Relaxed structures: P63mc CdSe(10-10) on Pnma ThS2(001)

1 cell of CdSe(10-10) on 1 of ThS2(001), with [1-210] along [010]; the film is strained by +3.1% and −1.0% in the plane and −0.9% along its normal. The learned potential PET-MAD placed the film on the substrate, for up to three pairs of terminations. DFT then relaxed up to 6 Å on each side of the interface, with the rest of the substrate held and the rest of the film rigid, and the same atoms of each slab alone.

The interface (12 Cd, 24 S, 12 Se and 12 Th atoms), relaxed in r2SCAN+rVV10:
60
Lattice="4.2853 0 0 0 7.2693 0 0 0 60.48" pbc="T T F"
S 1.069 3.367 7.071
S 3.211 6.24 7.792
Th 3.209 1.849 7.918
S 1.07 0.915 9.377
Th 1.063 5.428 9.471
S 3.211 3.477 10.121
S 3.213 7.063 11.557
Th 1.071 1.782 12.004
S 1.071 4.651 12.334
S 3.214 2.619 13.542
Th 3.214 5.446 13.96
S 1.071 0.209 14.366
S 1.071 3.844 15.823
Th 3.214 1.812 16.229
S 3.214 6.253 16.646
S 1.071 1.016 17.854
Th 1.071 5.458 18.272
S 3.214 3.425 18.678
S 3.214 7.06 20.135
Th 1.071 1.823 20.541
S 1.071 4.651 20.959
S 3.214 2.619 22.166
Th 3.214 5.446 22.584
S 1.071 0.209 22.99
S 1.071 3.844 24.447
Th 3.214 1.812 24.853
S 3.214 6.253 25.271
S 1.071 1.016 26.478
Th 1.071 5.449 26.86
S 3.213 3.418 27.297
S 3.212 7.042 28.712
Th 1.07 1.812 29.216
S 1.069 4.588 29.528
S 3.212 2.581 30.966
Th 3.212 5.412 31.064
S 1.069 7.258 31.483
Cd 1.03 1.732 33.361
Se 1.054 4.404 33.39
Se 3.178 0.774 34.695
Cd 3.197 5.389 34.786
Cd 3.198 1.68 37.153
Se 3.195 4.365 37.196
Se 1.054 0.755 38.411
Cd 1.052 5.347 38.416
Cd 1.054 1.711 40.887
Se 1.053 4.392 40.893
Se 3.197 0.755 42.127
Cd 3.195 5.347 42.132
Cd 3.196 1.711 44.603
Se 3.196 4.392 44.608
Se 1.054 0.755 45.843
Cd 1.052 5.347 45.848
Cd 1.054 1.711 48.319
Se 1.053 4.392 48.324
Cd 3.196 5.386 49.511
Se 3.196 0.789 49.576
Se 3.195 4.478 52.025
Cd 3.199 1.718 52.101
Cd 1.052 5.873 52.617
Se 1.056 0.998 53.435

The strained slab of P63mc CdSe(10-10) alone (12 Cd and 12 Se atoms), relaxed in r2SCAN+rVV10:
24
Lattice="4.2853 0 0 0 7.2693 0 0 0 33.6" pbc="T T F"
Se 1.056 4.628 6.736
Cd 1.052 2.236 7.553
Se 3.195 0.846 8.143
Cd 3.199 5.353 8.062
Se 3.194 4.428 10.591
Cd 3.197 1.757 10.655
Se 1.053 0.759 11.84
Cd 1.051 5.351 11.845
Cd 1.053 1.715 14.316
Se 1.052 4.396 14.321
Se 3.196 0.759 15.556
Cd 3.194 5.351 15.561
Cd 3.196 1.715 18.032
Se 3.195 4.396 18.037
Se 1.053 0.759 19.272
Cd 1.051 5.351 19.277
Cd 1.053 1.715 21.747
Se 1.052 4.396 21.753
Cd 3.196 5.39 22.94
Se 3.195 0.793 23.004
Cd 3.198 1.722 25.53
Se 3.194 4.482 25.453
Cd 1.052 5.877 26.046
Se 1.055 1.002 26.864
